Relaxed crystal structures

Sc12Co6Ge (Im-3), relaxed in r2SCAN:
{"group": "Im-3", "cell": {"a": 8.91}, "sites": [["Sc", "24g", 0, 0.197, 0.2939], ["Co", "12e", 0.1196, 0, 0.5], ["Ge", "2a", 0, 0, 0]]}

Sc12Co6Sn (Im-3), relaxed in r2SCAN:
{"group": "Im-3", "cell": {"a": 8.982}, "sites": [["Sc", "24g", 0, 0.198, 0.2969], ["Co", "12e", 0.1186, 0, 0.5], ["Sn", "2a", 0, 0, 0]]}

Sc12Co6Pb (Im-3), relaxed in r2SCAN:
{"group": "Im-3", "cell": {"a": 8.997}, "sites": [["Sc", "24g", 0, 0.1987, 0.2978], ["Co", "12e", 0.1182, 0, 0.5], ["Pb", "2a", 0, 0, 0]]}

Sc12Co6Bi (Im-3), relaxed in r2SCAN:
{"group": "Im-3", "cell": {"a": 9.005}, "sites": [["Sc", "24g", 0, 0.2023, 0.3006], ["Co", "12e", 0.1176, 0, 0.5], ["Bi", "2a", 0, 0, 0]]}

ScCoSi (Pnma), relaxed in r2SCAN:
{"group": "Pnma", "cell": {"a": 12.912, "b": 3.87, "c": 7.127}, "sites": [["Sc", "4c", 0.8843, 0.25, 0.5653], ["Sc", "4c", 0.1336, 0.25, 0.823], ["Co", "4c", 0.2027, 0.25, 0.1858], ["Co", "4c", 0.9355, 0.25, 0.9364], ["Si", "4c", 0.7602, 0.25, 0.9861], ["Si", "4c", 0.0234, 0.25, 0.2163]]}
